Relaxed point defects in BeCN2 (I-4m2)

Each is one defect in a periodic cell, named by the atoms that it adds and removes. Nearby atoms may have rearranged, and its site needn't be the most stable one. Unless it was free, the lattice is the bulk crystal's, which may come from another functional.

One interstitial N atom (Be20C20N41, charge -2, atomic moments summing to 0.7 μB), loosely relaxed in r2SCAN:
81
Lattice="2.9699 2.9699 8.5713 7.4247 -4.4548 4.2857 5.9397 8.9096 0" pbc="T T T"
N 2.956 1.512 0.909
N 5.913 7.503 0.938
N 4.551 5.345 1.838
C 2.969 -1.487 2.111
C 2.941 1.504 2.13
C 5.908 1.491 2.107
C 5.709 4.638 2.194
C 5.961 7.506 2.161
N 5.901 -1.508 3.289
N 2.933 1.481 3.35
N 5.864 1.492 3.327
N 8.765 1.491 3.307
N 8.91 4.457 3.319
N 8.858 7.388 3.33
N 5.991 4.381 3.422
N 5.976 7.46 3.381
Be 4.416 -1.469 4.231
Be 7.397 4.4 4.235
Be 10.37 4.467 4.243
Be 7.357 -1.464 4.256
Be 10.187 1.411 4.304
Be 4.403 1.464 4.267
Be 7.317 1.469 4.263
Be 4.53 4.452 4.295
Be 7.432 7.389 4.319
Be 7.44 10.371 4.289
N 4.366 -0.027 5.083
N 7.384 -2.941 5.193
N 7.279 -0.006 5.172
N 10.085 0.024 5.244
N 4.47 2.915 5.247
N 7.421 2.916 5.202
N 10.297 3.008 5.164
N 10.38 5.95 5.154
N 7.426 8.893 5.236
N 7.444 5.907 5.252
C 4.621 0.007 6.3
C 7.428 -2.945 6.413
C 7.489 0 6.378
C 10.772 0.219 6.38
C 7.426 2.954 6.419
C 10.362 3.018 6.383
C 10.41 5.963 6.377
C 4.464 2.943 6.464
C 7.433 5.954 6.482
C 7.371 8.911 6.461
N 10.775 8.973 7.472
N 10.555 -0.057 7.637
N 7.62 0.006 7.591
N 7.436 3.01 7.641
N 10.411 3.017 7.606
N 13.394 5.945 7.635
N 10.44 5.969 7.597
N 4.458 2.999 7.689
N 7.423 6.018 7.705
N 7.27 8.92 7.675
Be 9.115 -0.058 8.426
Be 6.099 0.035 8.504
Be 8.937 2.985 8.535
Be 11.891 2.99 8.538
Be 11.902 5.987 8.534
Be 5.958 3.012 8.563
Be 8.99 6.019 8.612
Be 5.824 6.059 8.662
Be 8.347 8.843 8.986
N 8.986 1.479 9.417
N 11.877 4.499 9.441
N 11.986 7.463 9.448
N 8.963 -1.506 9.476
N 6.024 1.515 9.463
N 11.909 1.548 9.491
N 8.937 4.454 9.457
N 9.181 7.397 9.525
C 8.923 1.472 10.636
C 8.934 -1.492 10.694
C 11.861 1.532 10.71
C 11.799 4.487 10.662
C 11.916 7.447 10.669
N 11.813 1.502 11.932
N 14.849 7.432 11.92
Be 10.389 -1.464 12.845

One interstitial C atom (Be20C21N40, charge +4), loosely relaxed in r2SCAN:
81
Lattice="2.9699 2.9699 8.5713 7.4247 -4.4548 4.2857 5.9397 8.9096 0" pbc="T T T"
N 2.93 1.332 0.933
N 5.589 6.986 1
C 5.869 1.469 2.141
C 2.924 1.412 2.15
C 6.022 4.363 2.167
C 5.786 7.269 2.229
C 8.888 7.419 2.179
N 8.72 1.457 3.289
N 6.073 7.5 3.348
N 5.956 -1.34 3.369
N 2.919 1.515 3.372
N 5.837 1.601 3.351
N 6.01 4.521 3.375
N 8.966 4.552 3.36
N 8.92 7.53 3.401
Be 10.387 5.008 4.021
Be 4.471 -1.29 4.293
Be 7.433 -1.311 4.291
Be 4.385 1.597 4.278
Be 7.25 1.625 4.265
Be 4.539 4.508 4.306
Be 7.492 4.532 4.302
Be 7.521 7.429 4.349
Be 9.587 1 4.542
C 11.872 2.261 4.634
N 10.602 2.398 5.074
N 7.407 -2.808 5.211
N 4.442 0.146 5.219
N 7.496 0.178 5.202
N 4.486 3.047 5.234
N 7.524 3.049 5.209
N 7.456 6.001 5.226
N 10.418 6.111 5.203
N 10.287 -0.277 5.265
N 7.355 8.922 5.389
C 10.511 2.759 6.325
C 7.428 -2.908 6.426
C 4.568 0.042 6.423
C 7.504 0.084 6.432
C 4.434 2.991 6.446
C 7.421 2.987 6.43
C 7.429 5.954 6.45
C 10.397 5.981 6.418
C 10.42 -0.165 6.483
C 7.433 9.005 6.568
N 10.472 3.002 7.471
N 7.541 -0.025 7.641
N 7.338 2.894 7.643
N 10.389 5.853 7.63
N 13.375 5.905 7.643
N 10.617 8.807 7.635
N 10.495 0.014 7.682
N 4.374 2.943 7.677
N 7.414 5.895 7.671
N 7.775 9.042 7.79
Be 8.892 -2.896 8.504
Be 11.883 5.924 8.533
Be 9.322 8.503 8.541
Be 6.086 -0.058 8.587
Be 8.99 0.004 8.574
Be 5.851 2.862 8.59
Be 5.923 5.748 8.57
Be 8.914 5.782 8.567
Be 8.612 2.9 8.719
Be 11.812 2.994 8.683
N 11.872 4.453 9.436
N 8.938 -1.502 9.491
N 5.89 1.387 9.532
N 8.913 1.45 9.499
N 11.896 1.549 9.468
N 8.868 4.333 9.491
N 9.014 7.215 9.517
N 11.944 7.356 9.49
C 8.922 -1.43 10.694
C 8.926 1.533 10.724
C 11.883 1.512 10.696
C 11.786 4.442 10.651
C 11.934 7.415 10.703
N 11.867 1.46 11.913
N 14.846 7.602 11.93
Be 10.397 -0.98 12.622

One interstitial C atom (Be20C21N40, charge +3, atomic moments summing to 0.6 μB), loosely relaxed in r2SCAN:
81
Lattice="2.9699 2.9699 8.5713 7.4247 -4.4548 4.2857 5.9397 8.9096 0" pbc="T T T"
N 2.936 1.34 0.921
N 5.661 7.111 0.969
C 2.937 1.411 2.139
C 5.884 1.473 2.146
C 6.001 4.388 2.157
C 5.812 7.29 2.211
C 8.88 7.413 2.182
N 8.77 1.436 3.33
N 5.928 -1.353 3.367
N 2.934 1.502 3.36
N 5.861 1.577 3.361
N 6.007 4.502 3.37
N 8.972 4.531 3.366
N 6.007 7.492 3.368
N 8.902 7.509 3.403
Be 10.402 4.981 4.03
Be 4.456 -1.309 4.294
Be 7.404 -1.349 4.29
Be 4.399 1.575 4.274
Be 7.277 1.573 4.288
Be 4.528 4.496 4.296
Be 7.486 4.51 4.308
Be 7.49 7.439 4.369
Be 9.786 1.087 4.511
C 11.89 2.47 4.568
N 7.411 -2.848 5.209
N 10.277 -0.266 5.249
N 4.433 0.126 5.223
N 7.415 0.114 5.217
N 10.627 2.44 5.161
N 4.481 3.034 5.22
N 7.512 3.023 5.213
N 7.454 5.981 5.226
N 10.415 6.092 5.21
N 7.388 8.922 5.338
C 7.423 -2.931 6.428
C 4.539 0.033 6.43
C 7.459 0.047 6.441
C 10.487 2.733 6.4
C 4.449 2.984 6.433
C 7.437 2.973 6.437
C 7.424 5.944 6.45
C 10.396 5.971 6.426
C 10.404 -0.16 6.468
C 7.464 9.088 6.525
N 10.348 2.976 7.554
N 10.388 5.861 7.64
N 13.366 5.902 7.645
N 10.571 8.816 7.645
N 7.512 -0.028 7.657
N 10.478 0.004 7.668
N 4.407 2.938 7.664
N 7.382 2.897 7.654
N 7.404 5.895 7.671
N 7.72 9.106 7.757
Be 8.902 -2.951 8.521
Be 11.88 5.907 8.547
Be 6.055 -0.06 8.589
Be 8.969 0.007 8.566
Be 5.897 2.864 8.585
Be 8.783 2.923 8.634
Be 5.908 5.755 8.562
Be 8.902 5.813 8.572
Be 9.242 8.597 8.558
Be 11.87 2.976 8.66
N 8.936 -1.51 9.461
N 5.894 1.391 9.533
N 8.923 1.453 9.497
N 11.896 1.526 9.47
N 8.878 4.361 9.497
N 11.863 4.435 9.468
N 8.971 7.267 9.503
N 11.926 7.35 9.496
C 8.927 -1.421 10.665
C 8.91 1.529 10.719
C 11.869 1.493 10.697
C 11.809 4.421 10.685
C 11.928 7.404 10.709
N 11.847 1.449 11.915
N 14.858 7.642 11.896
Be 10.409 -1.054 12.645

N in place of one Be atom (Be19C20N41, charge +1), loosely relaxed in r2SCAN:
80
Lattice="2.9699 2.9699 8.5713 7.4247 -4.4548 4.2857 5.9397 8.9096 0" pbc="T T T"
N 3.046 1.562 0.925
N 6.001 7.176 1.056
C 3.05 1.521 2.144
C 2.984 -1.466 2.156
C 5.957 1.461 2.164
C 5.891 4.407 2.168
C 5.969 7.306 2.253
N 6.02 -1.524 3.361
N 3.041 1.451 3.362
N 5.947 1.483 3.39
N 8.916 1.503 3.374
N 5.841 4.431 3.395
N 8.713 4.457 3.357
N 8.94 7.409 3.376
N 5.948 7.441 3.478
Be 7.513 -1.411 4.182
Be 4.386 4.517 4.249
Be 4.506 -1.517 4.281
Be 4.48 1.407 4.275
Be 1.57 1.466 4.265
Be 7.437 1.479 4.289
Be 10.413 1.533 4.273
Be 7.318 4.447 4.303
Be 10.241 4.464 4.264
Be 7.45 7.417 4.329
N 7.71 -3.12 5.08
N 7.469 -0.054 5.186
N 4.499 -0.03 5.202
N 10.422 0.047 5.184
N 7.353 2.943 5.225
N 10.357 2.998 5.2
N 7.403 5.926 5.229
N 10.419 5.933 5.21
N 7.45 8.933 5.198
N 4.374 2.931 5.371
C 13.428 5.749 6.324
C 4.48 -0.004 6.424
C 7.422 -0.028 6.409
C 10.405 0.032 6.403
C 7.388 2.96 6.445
C 10.383 2.992 6.421
C 7.455 5.936 6.45
C 10.42 5.939 6.433
C 7.449 8.94 6.424
C 4.3 2.974 6.563
N 13.359 5.878 7.516
N 7.392 0.02 7.627
N 10.382 0.017 7.626
N 10.398 2.982 7.646
N 7.451 8.926 7.645
N 10.405 8.948 7.646
N 7.417 2.985 7.668
N 7.491 5.947 7.671
N 10.423 5.943 7.656
N 4.393 3.163 7.825
Be 8.897 -0.015 8.521
N 3.19 3.173 8.541
Be 5.941 0.03 8.584
Be 8.926 2.951 8.576
Be 11.857 3.014 8.585
Be 8.95 5.908 8.584
Be 6.017 6.002 8.563
Be 11.857 5.957 8.597
Be 8.923 8.86 8.565
Be 6.042 3.035 8.669
N 8.931 -1.511 9.301
N 8.901 1.448 9.485
N 5.942 1.536 9.5
N 11.842 1.489 9.479
N 8.94 4.417 9.515
N 11.886 4.491 9.501
N 8.927 7.365 9.522
N 11.89 7.443 9.489
C 14.581 7.419 10.511
C 8.948 1.438 10.705
C 11.92 1.501 10.694
C 11.888 4.486 10.724
C 11.77 7.435 10.712
N 14.347 7.459 11.674
N 11.969 1.514 11.917

N in place of one Be atom (Be19C20N41, charge +3), loosely relaxed in r2SCAN:
80
Lattice="2.9699 2.9699 8.5713 7.4247 -4.4548 4.2857 5.9397 8.9096 0" pbc="T T T"
N 0.257 -0.011 0.123
N 6.091 7.681 0.8
N 2.993 1.498 0.955
C 5.983 7.63 2.07
C 3.022 1.499 2.178
C 5.951 1.508 2.18
C 5.907 4.52 2.17
C 8.934 7.398 2.185
N 5.912 7.403 3.243
N 8.926 1.472 3.329
N 5.991 -1.547 3.352
N 3.026 1.482 3.4
N 5.953 1.484 3.405
N 5.882 4.447 3.39
N 8.786 4.443 3.365
N 8.937 7.398 3.404
Be 7.48 -1.501 4.167
Be 4.492 1.419 4.298
Be 7.448 1.444 4.293
Be 1.547 1.488 4.271
Be 10.408 1.493 4.279
Be 7.358 4.426 4.324
Be 10.283 4.447 4.317
Be 4.42 4.501 4.277
Be 7.496 7.388 4.346
Be 10.45 7.375 4.303
N 7.58 -3.231 5.074
N 7.477 -0.119 5.172
N 4.501 -0.039 5.203
N 10.401 0.007 5.182
N 7.4 2.911 5.23
N 10.405 2.949 5.208
N 7.384 5.929 5.221
N 10.415 5.913 5.235
N 7.399 8.915 5.167
N 4.399 2.97 5.408
C 13.417 5.725 6.339
C 7.44 -0.069 6.399
C 4.496 -0.008 6.426
C 10.406 0.005 6.407
C 10.378 2.968 6.433
C 7.428 5.949 6.449
C 7.436 8.939 6.398
C 7.389 2.944 6.453
C 10.395 5.944 6.459
C 4.263 2.968 6.597
N 13.351 5.937 7.516
N 7.411 -0.001 7.616
N 10.411 0.002 7.63
N 10.429 8.948 7.647
N 7.465 8.962 7.618
N 7.386 2.992 7.675
N 10.362 3.002 7.654
N 7.458 5.968 7.668
N 10.389 5.982 7.68
N 4.382 2.958 7.867
Be 8.908 0.036 8.533
Be 8.949 8.908 8.486
Be 5.968 -0.005 8.591
Be 8.887 3.014 8.596
Be 11.797 2.984 8.59
Be 5.981 5.944 8.573
Be 8.917 5.994 8.598
Be 11.825 5.961 8.597
Be 6.028 2.968 8.685
N 8.876 -1.472 9.35
N 11.911 4.463 9.449
N 5.956 1.469 9.528
N 8.894 1.498 9.476
N 11.858 1.511 9.457
N 8.919 4.5 9.527
N 11.9 7.419 9.493
N 8.913 7.547 9.517
C 14.643 7.428 10.58
C 8.929 1.461 10.698
C 11.91 1.48 10.679
C 11.906 4.453 10.683
C 11.808 7.413 10.72
N 14.458 7.417 11.759
N 11.941 1.426 11.899

N in place of one Be atom (Be19C20N41, charge -1), loosely relaxed in r2SCAN:
80
Lattice="2.9699 2.9699 8.5713 7.4247 -4.4548 4.2857 5.9397 8.9096 0" pbc="T T T"
N 3.019 1.472 0.863
N 6.099 7.236 0.93
C 2.983 1.457 2.084
C 5.971 1.492 2.143
C 5.905 4.476 2.117
C 8.916 7.405 2.148
C 5.871 7.617 2.215
N 2.965 1.432 3.303
N 5.848 4.503 3.332
N 5.958 -1.494 3.382
N 5.956 1.504 3.361
N 8.918 1.524 3.424
N 8.689 4.441 3.403
N 8.923 7.39 3.37
N 5.981 7.465 3.441
Be 4.424 1.529 4.248
Be 7.448 -1.452 4.296
Be 1.513 1.503 4.28
Be 7.407 1.535 4.315
Be 10.408 1.484 4.293
Be 10.227 4.448 4.273
Be 4.375 4.464 4.268
Be 7.278 4.462 4.31
Be 7.442 7.384 4.304
Be 10.413 7.398 4.279
N 4.379 2.988 5.077
N 4.463 0.011 5.155
N 10.422 -0.024 5.153
N 7.431 0.074 5.198
N 7.334 2.997 5.242
N 7.372 5.931 5.227
N 10.337 5.928 5.225
N 7.476 8.891 5.232
N 7.469 -2.715 5.35
N 10.322 2.932 5.255
N 12.652 3.77 5.404
C 4.592 2.964 6.304
C 4.498 -0.013 6.372
C 10.386 0.013 6.375
C 7.42 0.051 6.42
C 7.43 5.933 6.445
C 10.402 5.93 6.445
C 7.466 8.92 6.45
C 7.439 -2.82 6.545
C 7.467 2.98 6.459
C 10.388 2.96 6.48
N 4.791 2.932 7.479
N 7.42 0.023 7.641
N 10.362 0.077 7.589
N 10.458 8.843 7.595
N 7.574 2.957 7.673
N 10.463 3.009 7.694
N 7.468 5.936 7.665
N 10.437 5.931 7.669
N 7.467 8.934 7.679
N 13.361 5.914 7.768
Be 9.001 8.788 8.442
Be 6.017 2.957 8.531
Be 5.969 -0.012 8.568
Be 8.927 -0.021 8.554
Be 8.979 2.955 8.609
Be 11.928 3.041 8.63
Be 5.951 5.918 8.551
Be 8.947 5.912 8.57
Be 11.913 5.957 8.619
N 8.999 -1.475 9.367
N 5.936 1.476 9.495
N 8.94 1.465 9.508
N 11.875 1.507 9.478
N 8.951 4.45 9.491
N 8.94 7.411 9.465
N 11.872 7.454 9.54
N 11.872 4.485 9.557
C 14.62 7.425 10.57
C 8.933 1.461 10.731
C 11.884 1.496 10.701
C 11.883 4.488 10.776
C 11.759 7.44 10.758
N 14.333 7.404 11.72
N 11.896 1.505 11.922

N in place of one Be atom (Be19C20N41, charge -3), loosely relaxed in r2SCAN:
80
Lattice="2.9699 2.9699 8.5713 7.4247 -4.4548 4.2857 5.9397 8.9096 0" pbc="T T T"
N 3.024 1.441 0.854
N 6.069 7 1.039
C 3.022 -1.528 2.144
C 2.975 1.433 2.075
C 5.948 1.473 2.145
C 5.806 4.397 2.133
C 5.809 7.61 2.172
N 8.388 4.499 3.189
N 2.95 1.423 3.293
N 5.692 4.509 3.339
N 6.027 -1.42 3.36
N 5.928 1.584 3.357
N 8.903 1.606 3.414
N 5.963 7.437 3.45
N 8.978 7.372 3.369
Be 7.394 7.421 4.228
Be 4.536 -1.536 4.277
Be 7.509 -1.216 4.292
Be 4.394 1.51 4.259
Be 10.385 1.469 4.292
Be 7.401 1.717 4.285
Be 4.279 4.437 4.266
Be 7.198 4.568 4.254
Be 11.325 4.317 4.748
N 4.476 -0.005 5.144
N 4.299 2.959 5.093
N 10.395 -0.064 5.156
N 7.423 0.316 5.173
N 7.292 3.142 5.233
N 10.6 5.92 5.242
N 7.396 5.993 5.228
N 7.492 8.916 5.225
N 10.366 2.821 5.3
N 7.612 -2.284 5.438
N 12.721 4.004 5.575
C 4.572 2.952 6.309
C 10.321 -0.031 6.374
C 7.385 0.192 6.386
C 7.458 3.055 6.439
C 7.441 5.94 6.441
C 7.44 8.888 6.441
C 10.389 8.873 6.37
C 10.397 2.848 6.515
C 10.472 5.907 6.459
C 7.501 -2.649 6.558
N 4.824 2.94 7.47
N 7.361 0.045 7.595
N 10.264 0.026 7.587
N 7.583 2.938 7.646
N 10.368 8.816 7.586
N 10.45 2.948 7.732
N 10.391 5.85 7.675
N 7.464 5.873 7.662
N 13.364 5.851 7.727
N 7.401 8.833 7.665
Be 8.834 -0.059 8.539
Be 6.025 2.916 8.542
Be 5.962 5.897 8.545
Be 11.85 8.872 8.543
Be 8.982 2.902 8.594
Be 11.978 2.995 8.576
Be 8.937 5.827 8.574
Be 11.94 5.936 8.584
Be 14.831 5.926 8.556
Be 8.888 8.768 8.576
N 8.914 -1.494 9.356
N 11.905 7.429 9.392
N 8.901 1.41 9.495
N 11.82 1.446 9.488
N 5.979 1.455 9.493
N 8.929 4.356 9.5
N 11.869 4.462 9.55
N 8.912 7.254 9.493
C 14.63 7.383 10.581
C 11.608 7.453 10.6
C 8.955 1.458 10.714
C 11.885 1.5 10.701
C 11.875 4.518 10.764
N 14.403 7.325 11.739
N 11.94 1.602 11.917

N in place of one Be atom (Be19C20N41, charge -5), loosely relaxed in r2SCAN:
80
Lattice="2.9699 2.9699 8.5713 7.4247 -4.4548 4.2857 5.9397 8.9096 0" pbc="T T T"
N 3.002 1.461 0.857
N 5.982 6.896 1.12
C 3.002 -1.511 2.139
C 2.973 1.445 2.078
C 5.913 2.13 2.129
C 5.836 3.727 2.081
C 5.792 7.609 2.185
N 5.72 4.406 3.233
N 8.421 4.47 3.191
N 2.959 1.425 3.295
N 5.938 1.527 3.326
N 6.022 -1.474 3.39
N 8.91 1.612 3.442
N 8.965 7.393 3.363
N 5.952 7.533 3.47
Be 7.094 4.53 4.135
Be 4.535 1.486 4.197
Be 7.281 1.706 4.244
Be 4.42 4.379 4.178
Be 7.381 7.445 4.227
Be 4.536 -1.555 4.27
Be 7.488 -1.204 4.298
Be 1.51 1.495 4.283
Be 10.377 1.459 4.327
Be 11.344 4.258 4.738
N 4.282 2.918 5.108
N 7.377 5.994 5.134
N 4.486 -0.064 5.162
N 10.382 -0.077 5.166
N 7.405 0.316 5.194
N 10.598 5.862 5.167
N 7.317 3.148 5.268
N 7.514 8.944 5.258
N 10.402 2.8 5.364
N 7.591 -2.266 5.465
N 12.784 4.001 5.52
C 4.561 2.934 6.313
C 7.389 5.939 6.347
C 10.327 -0.03 6.385
C 7.383 0.215 6.405
C 10.514 5.876 6.389
C 10.386 8.842 6.388
C 7.478 3.08 6.472
C 7.444 8.889 6.476
C 7.507 -2.624 6.59
C 10.401 2.854 6.581
N 4.822 2.954 7.48
N 10.276 0.049 7.596
N 7.367 0.079 7.618
N 10.452 5.844 7.602
N 7.4 5.872 7.566
N 10.358 8.821 7.606
N 7.587 2.986 7.691
N 7.388 8.804 7.694
N 10.436 2.991 7.793
N 13.389 5.876 7.759
Be 6.035 2.95 8.528
Be 8.927 5.821 8.472
Be 5.957 5.904 8.527
Be 11.833 8.887 8.544
Be 8.858 0.012 8.554
Be 11.978 3.009 8.602
Be 11.936 5.944 8.594
Be 8.953 3.088 8.734
Be 8.866 8.623 8.705
N 8.928 -1.443 9.356
N 8.904 7.145 9.429
N 11.903 7.447 9.385
N 11.875 1.424 9.478
N 5.954 1.474 9.489
N 8.906 1.474 9.525
N 8.907 4.542 9.518
N 11.873 4.482 9.578
C 14.632 7.374 10.574
C 11.609 7.454 10.597
C 8.956 1.476 10.743
C 11.883 1.489 10.691
C 11.877 4.53 10.795
N 14.391 7.228 11.722
N 11.906 1.604 11.911

N in place of one Be atom (Be19C20N41, charge +2, atomic moments summing to 0.8 μB), loosely relaxed in r2SCAN:
80
Lattice="2.9699 2.9699 8.5713 7.4247 -4.4548 4.2857 5.9397 8.9096 0" pbc="T T T"
N 6.079 7.673 0.809
N 3.012 1.51 0.953
C 6.012 7.626 2.073
C 3.035 1.502 2.174
C 5.954 1.508 2.179
C 5.898 4.523 2.177
C 8.944 7.399 2.19
N 8.921 1.461 3.334
N 5.938 7.408 3.253
N 5.992 -1.571 3.362
N 3.035 1.472 3.397
N 5.949 1.465 3.405
N 5.857 4.433 3.398
N 8.74 4.429 3.361
N 8.938 7.385 3.411
Be 7.486 -1.531 4.182
Be 4.493 1.408 4.299
Be 7.444 1.427 4.287
Be 1.554 1.474 4.255
Be 10.407 1.49 4.267
Be 7.328 4.411 4.323
Be 10.233 4.434 4.324
Be 4.401 4.503 4.276
Be 7.479 7.383 4.33
Be 10.444 7.366 4.301
N 7.582 -3.221 5.082
N 4.499 -0.05 5.213
N 7.475 -0.136 5.179
N 10.413 0.008 5.182
N 7.374 2.898 5.234
N 10.378 2.944 5.205
N 7.372 5.918 5.225
N 10.396 5.899 5.237
N 7.409 8.911 5.172
N 4.379 2.965 5.413
C 13.439 5.732 6.342
C 7.439 -0.075 6.401
C 4.496 -0.007 6.433
C 10.408 0.01 6.404
C 10.377 2.969 6.429
C 7.436 5.948 6.45
C 7.444 8.942 6.4
C 7.39 2.941 6.456
C 10.399 5.941 6.46
C 4.282 2.966 6.609
N 13.366 5.937 7.524
N 7.414 0.009 7.62
N 10.399 0.012 7.629
N 7.467 8.974 7.622
N 7.406 3 7.679
N 10.379 3.011 7.65
N 7.477 5.979 7.67
N 10.407 5.996 7.681
N 10.43 8.966 7.655
N 4.41 2.966 7.876
Be 8.908 0.052 8.514
Be 8.947 8.943 8.496
Be 5.97 0.013 8.585
Be 8.906 3.019 8.59
Be 11.82 2.996 8.574
Be 5.99 5.95 8.568
Be 8.934 6.008 8.601
Be 11.85 5.963 8.591
N 3.195 2.963 8.659
Be 6.031 2.974 8.677
N 8.894 -1.472 9.333
N 5.973 1.48 9.537
N 8.91 1.505 9.487
N 11.861 1.519 9.458
N 8.934 4.513 9.528
N 11.923 4.47 9.455
N 11.915 7.428 9.495
N 8.926 7.562 9.528
C 14.591 7.426 10.553
C 8.937 1.456 10.708
C 11.915 1.485 10.679
C 11.905 4.452 10.685
C 11.785 7.412 10.717
N 14.351 7.413 11.718
N 11.948 1.425 11.899

N in place of one Be atom (Be19C20N41, charge -2, atomic moments summing to 0.7 μB), relaxed in r2SCAN:
80
Lattice="2.9699 2.9699 8.5713 7.4247 -4.4548 4.2857 5.9397 8.9096 0" pbc="T T T"
N 3.024 1.449 0.862
N 6.085 7.217 0.938
C 2.983 1.435 2.083
C 5.822 4.455 2.139
C 5.95 1.495 2.156
C 8.952 7.37 2.16
C 5.838 7.62 2.201
N 8.405 4.482 3.205
N 2.96 1.414 3.301
N 5.711 4.509 3.349
N 6.011 -1.441 3.36
N 5.934 1.567 3.371
N 8.911 1.589 3.411
N 5.977 7.429 3.435
N 8.974 7.365 3.385
Be 4.537 -1.542 4.28
Be 7.496 -1.288 4.283
Be 4.404 1.516 4.266
Be 10.386 1.47 4.288
Be 7.405 1.663 4.294
Be 4.292 4.44 4.277
Be 7.216 4.523 4.275
Be 7.439 7.39 4.27
Be 7.419 10.379 4.258
Be 11.145 4.342 4.677
N 4.312 2.967 5.106
N 4.481 -0.012 5.154
N 10.405 -0.05 5.153
N 7.438 0.234 5.164
N 7.303 3.093 5.242
N 7.387 5.967 5.233
N 7.481 8.892 5.229
N 10.34 2.843 5.303
N 10.567 5.903 5.251
N 7.568 -2.441 5.375
N 12.618 3.852 5.496
C 4.564 2.956 6.326
C 4.467 -0.028 6.376
C 10.338 -0.019 6.373
C 7.402 0.142 6.38
C 7.443 5.94 6.449
C 7.452 8.9 6.446
C 7.489 -2.716 6.528
C 10.369 2.869 6.523
C 7.451 3.032 6.453
C 10.46 5.913 6.473
N 4.795 2.936 7.493
N 7.38 0.034 7.593
N 10.287 0.04 7.586
N 10.397 8.841 7.596
N 7.566 2.947 7.664
N 10.44 2.971 7.735
N 13.369 5.833 7.714
N 7.473 5.906 7.67
N 10.395 5.886 7.689
N 7.434 8.891 7.675
Be 8.854 -0.046 8.531
Be 6.016 2.924 8.547
Be 5.963 5.903 8.549
Be 8.949 8.802 8.511
Be 11.886 8.863 8.549
Be 8.961 2.935 8.612
Be 11.946 3.008 8.613
Be 8.938 5.883 8.592
Be 11.95 5.946 8.593
N 8.931 -1.496 9.338
N 11.923 7.425 9.408
N 5.956 1.445 9.508
N 8.903 1.428 9.492
N 11.834 1.474 9.479
N 8.929 4.409 9.508
N 11.881 4.463 9.546
N 8.922 7.366 9.493
C 11.625 7.441 10.616
C 14.615 7.389 10.553
C 8.946 1.459 10.712
C 11.891 1.506 10.697
C 11.883 4.509 10.763
N 14.359 7.342 11.706
N 11.938 1.574 11.914

N in place of one Be atom (Be19C20N41, charge -4, atomic moments summing to 0.7 μB), loosely relaxed in r2SCAN:
80
Lattice="2.9699 2.9699 8.5713 7.4247 -4.4548 4.2857 5.9397 8.9096 0" pbc="T T T"
N 3.01 1.452 0.868
N 6.085 7.158 0.971
C 2.987 1.44 2.09
C 5.92 2.171 2.124
C 5.844 3.788 2.107
C 8.948 7.383 2.153
C 5.826 7.62 2.212
N 8.425 4.448 3.205
N 2.97 1.422 3.308
N 5.936 1.554 3.313
N 5.724 4.465 3.254
N 6.01 -1.49 3.385
N 8.905 1.577 3.43
N 8.967 7.387 3.377
N 5.975 7.51 3.452
Be 4.543 1.518 4.197
Be 7.279 1.662 4.238
Be 4.418 4.406 4.195
Be 7.105 4.495 4.164
Be 4.537 -1.545 4.273
Be 7.48 -1.282 4.291
Be 10.359 1.439 4.323
Be 1.524 1.495 4.279
Be 7.429 7.411 4.266
Be 11.127 4.272 4.669
N 4.29 2.948 5.126
N 7.372 5.969 5.147
N 10.387 -0.083 5.163
N 4.497 -0.047 5.176
N 7.416 0.235 5.173
N 10.557 5.854 5.175
N 7.318 3.1 5.275
N 7.504 8.918 5.272
N 7.557 -2.435 5.401
N 10.331 2.796 5.36
N 12.596 3.802 5.489
C 4.555 2.94 6.334
C 10.338 -0.026 6.382
C 7.398 0.164 6.387
C 7.397 5.937 6.363
C 10.503 5.89 6.401
C 10.399 8.857 6.399
C 7.473 3.058 6.481
C 7.455 8.9 6.493
C 7.501 -2.704 6.557
C 10.363 2.862 6.582
N 4.803 2.925 7.506
N 7.385 0.068 7.606
N 10.291 0.066 7.592
N 7.419 5.9 7.581
N 10.464 5.886 7.613
N 10.38 8.827 7.621
N 7.583 2.995 7.703
N 13.4 5.86 7.747
N 7.416 8.863 7.718
N 10.44 3.022 7.785
Be 8.874 0.024 8.545
Be 6.039 2.943 8.533
Be 5.966 5.893 8.532
Be 8.936 5.89 8.494
Be 11.875 8.872 8.546
Be 11.954 3.028 8.636
Be 11.95 5.958 8.602
Be 8.937 8.659 8.638
Be 8.947 3.118 8.745
N 8.944 -1.443 9.345
N 11.931 7.444 9.403
N 5.955 1.452 9.503
N 8.91 1.492 9.518
N 11.876 1.471 9.476
N 8.917 4.59 9.512
N 8.913 7.231 9.464
N 11.891 4.488 9.565
C 11.624 7.441 10.613
C 14.613 7.38 10.552
C 8.95 1.48 10.737
C 11.889 1.498 10.693
C 11.88 4.516 10.784
N 14.343 7.242 11.696
N 11.91 1.559 11.915
